Relaxed structures from a DFT study of an ordered monolayer of the alkyne C14H26 (R-C≡CH → RCC* + ½ H2, R = dodecyl) on bare W(110)

They can include metastable forms, forms that only their symmetry keeps from distorting, and reference structures, such as a clean host or a free molecule. Many lattices were held, and may come from another functional. Learned potentials proposed many of the starting structures, and made any amorphous part.

A slab (14 C, 25 H and 12 W atoms), relaxed in rev-vdW-DF2 with the first 6 atoms held:
51
Lattice="0.9126 5.1624 0 -3.6504 2.5812 0 0 0 42" pbc="T T F"
W -1.825 1.291 1
W -2.738 3.872 1
W 0 3.872 1
W 0 0 3.235
W -0.913 2.581 3.235
W -1.825 5.162 3.235
W -1.827 1.292 5.497
W -2.74 3.865 5.475
W 0.004 3.876 5.479
W -0.91 2.586 7.681
W -1.824 5.164 7.677
W -3.627 2.569 7.786
C -0.372 6.069 9.001
C -1.497 6.847 9.362
H -3.157 3.969 10.821
C -1.854 7.002 10.837
H -2.913 6.709 10.962
H -1.513 3.546 11.323
C -2.575 3.243 11.418
H -1.249 6.282 11.423
H -0.406 0.321 12.947
H 0.06 2.794 12.932
C -3.019 3.288 12.88
H -2.403 2.586 13.476
C -2.968 4.674 13.521
H -1.935 5.073 13.473
H -0.828 1.68 15.013
C 0.203 2.085 14.972
H -0.391 4.165 15.059
C 0.233 3.458 15.64
H -2.828 3.959 15.558
H -2.387 6.446 15.601
H -1.282 3.033 17.125
C -0.247 3.429 17.09
H -0.813 5.517 17.208
H 0.366 2.707 17.665
C -0.203 4.791 17.781
H 0.834 5.183 17.754
C -0.691 4.746 19.229
H -1.734 4.37 19.251
H -2.13 1.679 19.375
H -0.094 4.003 19.792
H -0.493 1.306 19.922
C -0.624 6.096 19.941
H -2.165 5.689 21.401
C -1.118 6.049 21.387
H -2.525 3.006 21.55
H -0.533 5.298 21.949
C -1.943 2.241 22.09
H -0.899 2.595 22.135
H -2.325 2.194 23.121

A slab (14 C, 25 H and 12 W atoms), relaxed in rev-vdW-DF2 with the first 6 atoms held:
51
Lattice="0.9126 5.1624 0 -3.6504 2.5812 0 0 0 42" pbc="T T F"
W -1.825 1.291 1
W -2.738 3.872 1
W 0 3.872 1
W 0 0 3.235
W -0.913 2.581 3.235
W -1.825 5.162 3.235
W -1.82 1.296 5.478
W -2.739 3.872 5.5
W 0 3.866 5.482
W -1.826 5.16 7.681
W 0.909 5.158 7.688
W -0.896 2.561 7.79
C -2.199 3.483 9.014
C -3.283 4.316 9.369
C 0.082 2.117 10.818
H -0.399 3.105 10.807
H -0.678 1.418 11.22
H -1.466 5.097 11.165
C -2.346 4.754 11.744
H -2.097 3.745 12.122
H -2.758 6.73 12.488
C -2.582 5.719 12.907
H 0.131 2.866 13.433
H -0.488 5.995 13.389
C -1.439 5.791 13.918
H -1.307 4.805 14.405
H -2.699 2.685 14.481
C -1.665 6.866 14.982
H -0.495 1.988 15.506
H -2.626 6.674 15.498
C -1.459 1.802 16.019
H -1.825 3.868 16.546
H -0.429 5.988 16.53
C -1.7 2.895 17.06
H -2.663 2.705 17.574
H 0.378 3.204 17.589
C -0.586 3.01 18.1
H -0.46 2.037 18.613
H -0.95 5.078 18.623
C -0.839 4.103 19.138
H -1.811 3.918 19.635
H -2.415 6.96 19.699
C 0.259 4.213 20.197
H -0.999 1.13 20.674
H 0.356 3.248 20.73
C 0.011 5.33 21.212
H -0.964 5.163 21.704
H -2.472 3.05 21.81
C -3.456 2.861 22.271
H -2.459 7.093 22.856
H -0.009 1.102 22.976

A slab (12 W atoms), relaxed in rev-vdW-DF2 with the first 6 atoms held:
12
Lattice="0.9126 5.1624 0 -3.6504 2.5812 0 0 0 42" pbc="T T F"
W -1.825 1.291 1
W -2.738 3.872 1
W 0 3.872 1
W 0 0 3.235
W -0.913 2.581 3.235
W -1.825 5.162 3.235
W -1.826 1.291 5.489
W -2.738 3.873 5.489
W -0.001 3.872 5.489
W -0.001 0.001 7.666
W -0.913 2.582 7.666
W -1.826 5.162 7.666

A slab (28 C, 50 H and 28 W atoms), relaxed in rev-vdW-DF2 with the first 14 atoms held:
106
Lattice="-9.1259 2.5812 0 -0.9126 -5.1624 0 0 0 42" pbc="T T F"
W -2.738 -3.872 1
W -9.126 -1.291 1
W -6.388 -1.291 1
W -3.65 -1.291 1
W -0.913 -1.291 1
W -7.301 1.291 1
W -4.563 1.291 1
W -7.301 -2.581 3.235
W -4.563 -2.581 3.235
W -1.825 -2.581 3.235
W -8.213 0 3.235
W -5.476 0 3.235
W -2.738 0 3.235
W 0 0 3.235
W -2.732 -3.862 5.473
W -9.123 -1.299 5.465
W -6.386 -1.284 5.499
W -3.65 -1.287 5.496
W -0.913 -1.292 5.501
W -7.298 1.287 5.51
W -4.567 1.284 5.496
W -0.926 -5.13 7.726
W -7.291 -2.584 7.706
W -4.554 -2.58 7.691
W -1.818 -2.61 7.684
W -8.235 -0.004 7.685
W -2.719 -0.006 7.688
W -5.497 0.021 7.822
C -4.173 -0.904 9.037
C -7.892 1.692 9.014
C -3.034 -1.7 9.272
C -6.802 0.86 9.373
H -1.565 -2.662 10.536
H -1.273 -0.133 10.511
C -2.412 -1.951 10.637
C -6.516 0.561 10.844
H -5.722 -3.28 10.873
H -5.982 -0.4 10.923
H -3.157 -2.45 11.286
C -1.903 -0.651 11.265
H -7.483 0.451 11.375
C -6.599 -3.502 11.514
H -2.759 0.024 11.461
H -7.191 -2.567 11.564
H -9.735 -1.82 12.236
H -0.321 -1.651 12.341
C -1.083 -0.87 12.533
H -4.575 0.35 12.822
H -4.546 -2.414 12.909
C -5.202 1.26 12.908
C -1.293 -4.767 13.028
H -2.038 -3.963 13.188
H -1.729 -1.274 13.336
H -6.065 0.97 13.54
C -5.317 -2.801 13.605
H -5.982 -1.941 13.82
H -8.168 -0.848 14.052
H -8.007 1.908 14.159
C -9.633 -2.422 14.317
H -3.962 -4.111 14.666
H -3.115 -1.721 14.834
C -8.871 -1.202 14.833
C -4.632 -3.258 14.893
H -9.578 -0.367 15.008
H -0.291 -0.191 15.105
H -5.39 -3.651 15.6
C -3.831 -2.145 15.566
H -4.51 -1.311 15.833
H -7.405 -2.344 15.94
H -6.602 0.049 15.931
C -8.103 -1.503 16.12
H -2.388 -3.433 16.54
H -1.531 -1.073 16.697
C -7.325 -0.316 16.688
C -3.062 -2.595 16.808
H -8.817 -1.866 16.887
H -8.018 0.527 16.878
C -2.247 -1.47 17.445
H -3.772 -3.005 17.552
H -2.918 -0.625 17.695
H -5.904 -1.524 17.788
H -5.037 0.842 17.841
C -6.583 -0.669 17.978
H -0.815 -2.748 18.447
C -5.784 0.487 18.579
H -9.051 2.185 18.556
C -1.478 -1.896 18.696
H -7.316 -1.031 18.726
H -6.457 1.346 18.764
C -0.65 -0.767 19.309
H -2.191 -2.279 19.453
H -1.312 0.091 19.54
H -4.408 -0.758 19.689
H -4.394 -3.562 19.767
C -5.07 0.109 19.878
H -8.364 0.544 20.344
H -8.351 -2.261 20.44
C -5.169 -3.905 20.474
H -5.819 -0.238 20.616
C -9.019 1.405 20.574
H -5.811 -3.039 20.703
C -9.102 -2.619 21.165
H -0.617 -1.539 21.327
H -9.739 -1.759 21.429
H -3.749 0.958 21.405
H -8.564 -2.933 22.074

A slab (28 C, 50 H and 28 W atoms), relaxed in rev-vdW-DF2 with the first 14 atoms held:
106
Lattice="0 7.7436 0 -6.3882 2.5812 0 0 0 42" pbc="T T F"
W -1.825 1.291 1
W -5.476 3.872 1
W -2.738 3.872 1
W 0 3.872 1
W -3.65 6.453 1
W -0.913 6.453 1
W -4.563 9.034 1
W 0 0 3.235
W -3.65 2.581 3.235
W -0.913 2.581 3.235
W -4.563 5.162 3.235
W -1.825 5.162 3.235
W -5.476 7.744 3.235
W -2.738 7.744 3.235
W -1.812 1.304 5.462
W -5.482 3.862 5.487
W -2.749 3.876 5.521
W -6.368 6.44 5.508
W -0.925 6.432 5.466
W -3.654 6.461 5.479
W -4.559 9.04 5.501
W -2.744 7.748 7.632
W -3.644 2.575 7.728
W -0.968 2.595 7.716
W -1.795 5.186 7.702
W -5.521 7.752 7.729
W -6.353 10.309 7.675
W -4.518 5.134 7.817
C -6.138 4.255 9.016
C -4.202 6.953 9.021
C -5.02 3.439 9.337
C -3.039 6.187 9.287
H -0.669 5.034 10.181
H -2.89 2.067 10.568
C -2.493 6.073 10.706
C -4.73 3.201 10.822
H -1.92 3.98 10.84
H -2.027 7.055 10.918
C -1.463 4.978 10.959
H -4.291 8.826 10.998
C -3.8 2.051 11.207
H -4.322 4.147 11.225
H -5.706 3.065 11.33
H -3.334 5.98 11.42
H -5.39 6.598 11.848
C -0.805 5.102 12.329
H -1.557 1.03 12.43
H -0.3 6.086 12.403
H -0.292 3.005 12.508
C -6.187 6.572 12.619
C -3.39 2.143 12.681
H -2.927 3.132 12.868
H -2.911 7.802 13.021
C -2.423 1.046 13.123
H -1.585 5.104 13.117
H -4.298 2.115 13.318
H -3.764 5.567 13.657
C -5.58 6.693 14.015
H -5.07 7.672 14.111
H -0.079 0.1 14.242
H -5.107 4.595 14.267
C -4.605 5.576 14.378
C -1.91 1.207 14.554
H -1.425 2.197 14.666
H -0.01 4.13 14.763
H -1.417 6.864 14.847
C -0.927 7.851 14.956
H -2.767 1.211 15.257
H -2.223 4.604 15.481
C -4.055 5.713 15.797
H -3.562 6.698 15.905
H -3.567 3.622 16.074
H -4.949 9.451 16.051
C -3.076 4.608 16.189
C -0.385 0.246 16.378
H -6.274 3.809 16.492
H -4.899 5.723 16.514
H -6.299 8.474 16.634
C -5.801 9.455 16.761
H -1.231 7.997 17.094
H -0.711 3.652 17.329
C -2.551 4.755 17.616
H -2.063 5.742 17.728
H -2.06 2.666 17.901
H -3.441 8.452 17.905
C -1.574 3.654 18.025
C -5.272 9.572 18.19
H -4.766 2.805 18.317
H -3.406 4.762 18.32
H -4.811 7.471 18.431
C -4.316 8.448 18.586
H -6.128 9.585 18.894
H -5.607 5.244 19.175
C -1.064 3.792 19.459
H -0.575 4.777 19.579
H -0.573 1.691 19.787
H -2.001 7.391 19.774
C -0.091 2.68 19.851
C -3.832 8.549 20.033
H -3.332 1.781 20.181
H -1.925 3.797 20.153
H -3.384 6.436 20.349
C -2.887 7.416 20.431
H -4.71 8.554 20.707
H -6.104 5.388 20.879
H -2.532 7.528 21.468

A slab (28 W atoms), relaxed in rev-vdW-DF2 with the first 14 atoms held:
28
Lattice="0 7.7436 0 -6.3882 2.5812 0 0 0 42" pbc="T T F"
W -1.825 1.291 1
W -5.476 3.872 1
W -2.738 3.872 1
W 0 3.872 1
W -3.65 6.453 1
W -0.913 6.453 1
W -4.563 9.034 1
W 0 0 3.235
W -3.65 2.581 3.235
W -0.913 2.581 3.235
W -4.563 5.162 3.235
W -1.825 5.162 3.235
W -5.476 7.744 3.235
W -2.738 7.744 3.235
W -1.825 1.29 5.494
W -5.475 3.872 5.494
W -2.737 3.872 5.495
W 0 3.872 5.494
W -3.65 6.453 5.495
W -0.912 6.453 5.495
W -4.563 9.034 5.494
W 0 0 7.668
W -3.65 2.581 7.668
W -0.912 2.581 7.669
W -4.563 5.163 7.668
W -1.825 5.162 7.668
W -5.475 7.743 7.668
W -2.737 7.744 7.669

A slab (28 C, 50 H and 28 W atoms), relaxed in rev-vdW-DF2 with the first 14 atoms held:
106
Lattice="-9.1259 2.5812 0 -0.9126 -5.1624 0 0 0 42" pbc="T T F"
W -2.738 -3.872 1
W -9.126 -1.291 1
W -6.388 -1.291 1
W -3.65 -1.291 1
W -0.913 -1.291 1
W -7.301 1.291 1
W -4.563 1.291 1
W -7.301 -2.581 3.235
W -4.563 -2.581 3.235
W -1.825 -2.581 3.235
W -8.213 0 3.235
W -5.476 0 3.235
W -2.738 0 3.235
W 0 0 3.235
W -2.745 -3.856 5.488
W -9.134 -1.298 5.481
W -6.379 -1.293 5.484
W -3.648 -1.293 5.483
W -0.917 -1.28 5.512
W -7.304 1.286 5.499
W -4.573 1.277 5.472
W -0.917 -5.1 7.745
W -7.267 -2.592 7.691
W -4.535 -2.591 7.721
W -1.781 -2.569 7.701
W -8.2 -0.003 7.682
W -5.472 -0.008 7.698
W -2.724 0.016 7.738
C -7.852 1.695 9.011
C -3.375 -1.744 9.13
C -6.724 0.883 9.265
C -2.301 -1.03 9.577
H -1.342 -4.382 10.545
H -5.337 -0.178 10.548
H -5.828 -2.823 10.582
C -6.144 0.578 10.64
H -0.763 -1.73 10.853
C -1.599 -1.006 10.903
C -6.493 -3.328 11.312
H -6.932 0.107 11.262
C -1.948 -4.823 11.362
H -2.773 -4.108 11.549
H -7.317 -2.618 11.522
H -2.294 -1.404 11.669
H -4.336 -1.972 12.325
H -8.911 -0.717 12.323
H -4.035 0.752 12.366
H -8.511 1.988 12.381
C -1.082 -5.006 12.608
C -5.698 -3.623 12.582
C -4.984 -2.385 13.124
C -9.542 -1.153 13.125
H -5.727 -1.593 13.347
H -1.185 -2.971 13.353
H -0.777 -0.291 13.42
H -5.448 1.117 13.364
H -3.403 -3.457 14.144
H -7.925 -2.177 14.133
H -2.77 -1.01 14.115
H -7.358 0.284 14.113
C -4.143 -2.664 14.37
C -8.686 -1.406 14.365
C -3.419 -1.43 14.908
C -7.993 -0.157 14.907
H -4.159 -0.638 15.137
H -8.751 0.614 15.147
H -4.792 -3.08 15.166
H -9.319 -1.844 15.162
H -1.829 -2.497 15.922
H -6.381 -1.206 15.902
H -1.222 -0.046 15.928
H -5.802 1.249 15.93
C -7.141 -0.438 16.145
C -2.58 -1.717 16.154
C -1.876 -0.48 16.711
C -6.448 0.801 16.71
H -3.229 -2.151 16.94
H -7.778 -0.89 16.931
H -2.629 0.301 16.936
H -7.208 1.571 16.948
H -0.294 -1.543 17.739
H -4.855 -0.263 17.72
H -5.167 -2.982 17.772
H -9.721 -1.681 17.765
C -1.05 -0.766 17.965
C -5.615 0.507 17.958
C -1.269 -4.691 18.534
C -5.838 -3.421 18.537
H -2.024 -3.908 18.74
H -1.706 -1.205 18.742
H -6.264 0.055 18.733
H -6.595 -2.643 18.753
H -3.674 -2.016 19.639
H -8.235 -0.697 19.632
H -3.364 0.676 19.589
H -7.925 1.992 19.597
C -5.036 -3.712 19.806
C -9.597 -2.393 19.807
C -4.358 -2.468 20.378
C -8.918 -1.146 20.372
H -0.536 -2.957 20.638
H -5.101 -1.699 20.646
H -0.233 -0.245 20.569
H -4.795 1.01 20.567
H -3.771 -2.699 21.28
H -8.331 -1.374 21.275

A slab (14 C, 25 H and 16 W atoms), relaxed in rev-vdW-DF2 with the first 8 atoms held:
55
Lattice="-5.4756 0 0 -0.9126 -5.1624 0 0 0 42" pbc="T T F"
W -5.476 -3.872 1
W -2.738 -3.872 1
W -3.65 -1.291 1
W -0.913 -1.291 1
W -4.563 -2.581 3.235
W -1.825 -2.581 3.235
W -2.738 0 3.235
W 0 0 3.235
W -5.471 -3.884 5.471
W -2.731 -3.86 5.482
W -3.649 -1.289 5.496
W -0.915 -1.293 5.514
W -0.915 -5.118 7.733
W -4.576 -2.582 7.685
W -1.827 -2.606 7.693
W -2.711 -0.014 7.705
C -4.227 -0.892 9.026
C -3.089 -1.697 9.263
H -1.704 -2.788 10.512
H -1.318 -0.215 10.455
C -2.487 -2.008 10.626
H -3.268 -2.449 11.278
C -1.857 -0.762 11.257
H -2.653 -0.079 11.609
H -5.91 -4.611 11.922
H -5.638 -1.855 12.022
C -0.864 -1.073 12.375
C -0.974 -5.007 12.806
H -1.664 -4.204 13.128
H -1.39 -1.507 13.248
H -4.036 -3.733 13.446
H -3.874 -0.969 13.614
C -4.539 -0.14 13.925
C -4.602 -4.096 14.328
H -5.264 -3.26 14.623
H -5.087 -0.511 14.814
H -2.168 -2.872 15.011
H -2.063 -0.084 15.176
C -3.63 -4.402 15.467
C -2.766 -3.21 15.881
H -3.417 -2.357 16.148
H -4.205 -4.756 16.346
H -5.803 -2.03 16.589
H -1.192 -4.388 16.785
C -1.828 -3.522 17.048
C -0.939 -2.347 17.457
H -1.572 -1.477 17.716
H -2.43 -3.844 17.921
H -3.969 -1.169 18.192
H -4.864 -3.542 18.373
C -5.491 -2.669 18.633
C -4.601 -1.495 19.036
H -5.205 -0.628 19.347
H -0.629 -2.983 19.498
H -3.931 -1.757 19.87

A slab (14 C, 25 H and 16 W atoms), relaxed in rev-vdW-DF2 with the first 8 atoms held:
55
Lattice="5.4756 0 0 -1.8252 5.1624 0 0 0 42" pbc="T T F"
W 0.913 1.291 1
W 3.65 1.291 1
W 0 3.872 1
W 2.738 3.872 1
W 0 0 3.235
W 2.738 0 3.235
W -0.913 2.581 3.235
W 1.825 2.581 3.235
W 0.911 1.288 5.51
W 3.645 1.294 5.452
W 0 3.872 5.496
W 2.74 3.875 5.511
W 2.756 0.022 7.713
W 5.463 0.009 7.677
W 1.839 2.569 7.735
W 4.546 2.555 7.71
C 0.566 3.464 9.026
C -0.57 4.271 9.258
H -0.068 0.298 10.478
C -1.134 4.664 10.618
H 3.795 3.788 11.018
H 2.394 0.735 11.145
H 1.342 3.514 11.332
C -0.073 5.13 11.624
C 0.782 3.983 12.164
H 1.24 0.474 12.464
H 0.114 3.191 12.56
H 4.252 0.041 12.871
H 3.154 2.781 12.951
C 1.758 4.409 13.259
C 2.596 3.245 13.79
H 1.198 4.872 14.097
H 1.918 2.453 14.167
H -1.224 4.434 14.522
H -0.505 2.014 14.561
C 3.577 3.637 14.894
C 4.41 2.463 15.406
H 3.018 4.088 15.738
H 3.733 1.665 15.771
H 1.31 1.228 16.175
H 0.587 3.645 16.153
C -0.087 2.845 16.517
C 0.748 1.668 17.023
H 0.072 0.868 17.382
H -0.649 3.289 17.362
H 3.111 0.422 17.764
H 2.403 2.841 17.783
C 1.727 2.038 18.138
C 2.559 0.85 18.622
H 1.879 0.05 18.97
H 1.169 2.468 18.992
H 4.227 2.012 19.416
C 3.539 1.212 19.737
H 4.151 0.345 20.036
H 3.007 1.572 20.632

A slab (16 W atoms), relaxed in rev-vdW-DF2 with the first 8 atoms held:
16
Lattice="5.4756 0 0 -1.8252 5.1624 0 0 0 42" pbc="T T F"
W 0.913 1.291 1
W 3.65 1.291 1
W 0 3.872 1
W 2.738 3.872 1
W 0 0 3.235
W 2.738 0 3.235
W -0.913 2.581 3.235
W 1.825 2.581 3.235
W 0.913 1.29 5.491
W 3.651 1.291 5.491
W 0 3.872 5.491
W 2.737 3.872 5.491
W 0 0 7.664
W 2.738 0 7.664
W -0.912 2.581 7.664
W 1.825 2.581 7.664

A slab (14 C, 25 H and 16 W atoms), relaxed in rev-vdW-DF2 with the first 8 atoms held:
55
Lattice="3.6504 5.1624 0 -3.6504 2.5812 0 0 0 42" pbc="T T F"
W -1.825 1.291 1
W 0.913 1.291 1
W 0 3.872 1
W 2.738 3.872 1
W 0 0 3.235
W -0.913 2.581 3.235
W 1.825 2.581 3.235
W 0.913 5.162 3.235
W 0 3.869 5.439
W -1.828 1.292 5.496
W -2.734 3.876 5.51
W -0.914 6.449 5.507
W 1.803 2.596 7.632
W -0.893 2.592 7.706
W 0.907 5.136 7.687
W -3.614 2.558 7.811
C 2.368 6.056 9.011
C 1.245 6.828 9.377
H -1.08 6.026 10.452
C 0.83 6.948 10.843
H -3.196 2.804 11.035
H 0.141 4.899 11.061
C -0.26 5.925 11.192
H -1.935 1.624 11.489
H 0.912 2.6 12.094
C -0.841 6.09 12.593
H 2.417 4.539 12.705
H -1.562 4.057 12.79
C 1.69 2.506 12.88
H -0.041 5.983 13.353
H -0.847 1.764 13.769
C 1.05 2.69 14.254
H 0.646 3.718 14.338
H 0.341 0.656 14.471
C -0.063 1.684 14.549
H 1.832 2.607 15.035
H 1.069 6.08 15.465
C -0.698 1.879 15.926
H -1.112 2.904 15.997
H 2.272 5.003 16.188
C 1.855 6.028 16.245
H 0.092 1.818 16.701
H -0.67 5.286 17.163
C 1.216 6.244 17.617
H -2.849 2.107 17.669
H 0.527 4.21 17.893
C 0.115 5.236 17.944
H 2.001 6.195 18.398
H 1.212 1.928 18.867
C -0.525 5.46 19.315
H 2.723 3.908 19.363
H -1.25 3.424 19.623
C -1.636 4.457 19.624
H 0.257 5.401 20.094
H -2.094 4.645 20.608

A slab (16 W atoms), relaxed in rev-vdW-DF2 with the first 8 atoms held:
16
Lattice="3.6504 5.1624 0 -3.6504 2.5812 0 0 0 42" pbc="T T F"
W -1.825 1.291 1
W 0.913 1.291 1
W 0 3.872 1
W 2.738 3.872 1
W 0 0 3.235
W -0.913 2.581 3.235
W 1.825 2.581 3.235
W 0.913 5.162 3.235
W -1.825 1.291 5.494
W 0.912 1.29 5.494
W 0 3.872 5.493
W 2.738 3.871 5.493
W 0 0 7.672
W -0.912 2.582 7.673
W 1.825 2.581 7.673
W 0.913 5.163 7.673
